Relaxed structures: Pm-3m CsCl(110) on F-43m BeS(110)

2 cells of CsCl(110) on 3 of BeS(110), with [1-10] along [1-1-2]; the film is strained by +2.9% and +2.9% in the plane and −2.0% along its normal. The learned potential PET-MAD placed the film on the substrate, for up to three pairs of terminations. DFT then relaxed up to 6 Å on each side of the interface, with the rest of the substrate held and the rest of the film rigid, and the same atoms of each slab alone.

The interface (33 Be, 14 Cl, 14 Cs and 33 S atoms), relaxed in r2SCAN+rVV10:
94
Lattice="3.4399 4.8647 0 -6.8798 4.8647 0 0 0 50.4" pbc="T T F"
S -1.722 3.59 6.569
S 1.717 3.59 6.569
S -1.722 8.455 6.569
Be -3.442 4.526 7.06
Be -0.002 4.526 7.06
Be -3.442 9.39 7.06
Be -1.718 2.434 8.319
Be 1.722 2.434 8.319
Be -1.718 7.299 8.319
S 0.002 1.22 8.377
S -3.438 6.085 8.377
S 0.002 6.085 8.377
S -1.719 3.641 10.075
S 1.72 3.641 10.075
Be -3.439 4.861 10.105
Be 0.001 4.861 10.105
S -1.719 8.506 10.075
Be -3.439 9.726 10.105
S 0 1.216 11.799
Be -1.72 2.432 11.799
Be 1.72 2.432 11.799
S -3.44 6.081 11.799
S 0 6.081 11.799
Be -1.72 7.297 11.799
Be 0 0 13.518
S -5.16 3.649 13.518
S -1.72 3.648 13.518
S 1.72 3.648 13.518
Be -3.44 4.865 13.518
Be 0 4.865 13.518
S 0 1.216 15.238
Be -1.72 2.432 15.238
Be 1.72 2.432 15.238
S -3.44 6.081 15.238
S 0 6.081 15.238
Be -1.72 7.297 15.238
Be 0 0 16.958
S -5.16 3.648 16.958
S -1.72 3.648 16.958
S 1.72 3.648 16.958
Be -3.44 4.865 16.958
Be 0 4.865 16.958
S 0 1.216 18.678
Be -1.72 2.432 18.678
Be 1.72 2.432 18.678
S -3.44 6.081 18.678
S 0 6.081 18.678
Be -1.72 7.297 18.678
S -1.72 3.638 20.399
S 1.714 3.644 20.39
Be -3.432 4.856 20.362
Be -0.005 4.871 20.426
S -1.715 8.503 20.396
Be -3.443 9.719 20.368
S -0.013 1.22 22.099
Be 1.704 2.442 22.138
S -3.433 6.102 22.074
Be -1.681 7.277 22.145
Be -1.746 2.432 22.157
S 0.004 6.058 22.178
Be -3.427 4.535 23.343
Be -3.459 9.347 23.346
S -1.733 3.6 23.878
S 1.729 3.565 23.871
Be 0.009 4.788 23.926
S -1.714 8.497 23.875
Cl 0.025 5.597 25.83
Cs 0.08 1.569 26.413
Cs -3.517 4.099 26.895
Cl -3.442 7.634 27.085
Cl -1.655 2.777 29.463
Cs 1.752 4.015 29.626
Cl -5.155 5.228 29.715
Cs -1.708 6.466 29.674
Cs 0.024 1.58 32.459
Cs -3.416 4.012 32.459
Cl 0.024 5.228 32.459
Cl -3.416 7.66 32.459
Cl -1.696 2.796 35.295
Cs 1.744 4.012 35.295
Cl -5.136 5.228 35.295
Cs -1.696 6.444 35.295
Cs 0.024 1.58 38.131
Cs -3.416 4.012 38.131
Cl 0.024 5.228 38.131
Cl -3.416 7.66 38.131
Cl -1.697 2.797 41.003
Cs 1.754 4.02 40.987
Cl -5.137 5.229 41.003
Cs -1.685 6.452 40.987
Cs 0.028 1.58 43.815
Cs -3.411 4.012 43.815
Cl 0.024 5.223 43.799
Cl -3.416 7.655 43.799

The strained slab of Pm-3m CsCl(110) alone (14 Cl and 14 Cs atoms), relaxed in r2SCAN+rVV10:
28
Lattice="3.4399 4.8647 0 -6.8798 4.8647 0 0 0 30.24" pbc="T T F"
Cs 0.014 1.569 6.596
Cs -3.421 4.005 6.604
Cl 0.014 5.213 6.609
Cl -3.423 7.645 6.606
Cl -1.704 2.777 9.423
Cs 1.742 3.996 9.428
Cl -5.145 5.216 9.409
Cs -1.696 6.431 9.415
Cs 0.021 1.565 12.289
Cs -3.418 3.997 12.289
Cl 0.021 5.213 12.289
Cl -3.418 7.646 12.289
Cl -1.699 2.781 15.125
Cs 1.741 3.997 15.125
Cl -5.138 5.213 15.125
Cs -1.699 6.429 15.125
Cs 0.021 1.565 17.961
Cs -3.418 3.997 17.961
Cl 0.021 5.213 17.961
Cl -3.418 7.646 17.961
Cl -1.699 2.782 20.833
Cs 1.752 4.005 20.817
Cl -5.139 5.214 20.833
Cs -1.688 6.437 20.817
Cs 0.026 1.565 23.645
Cs -3.414 3.997 23.645
Cl 0.022 5.208 23.629
Cl -3.418 7.64 23.629
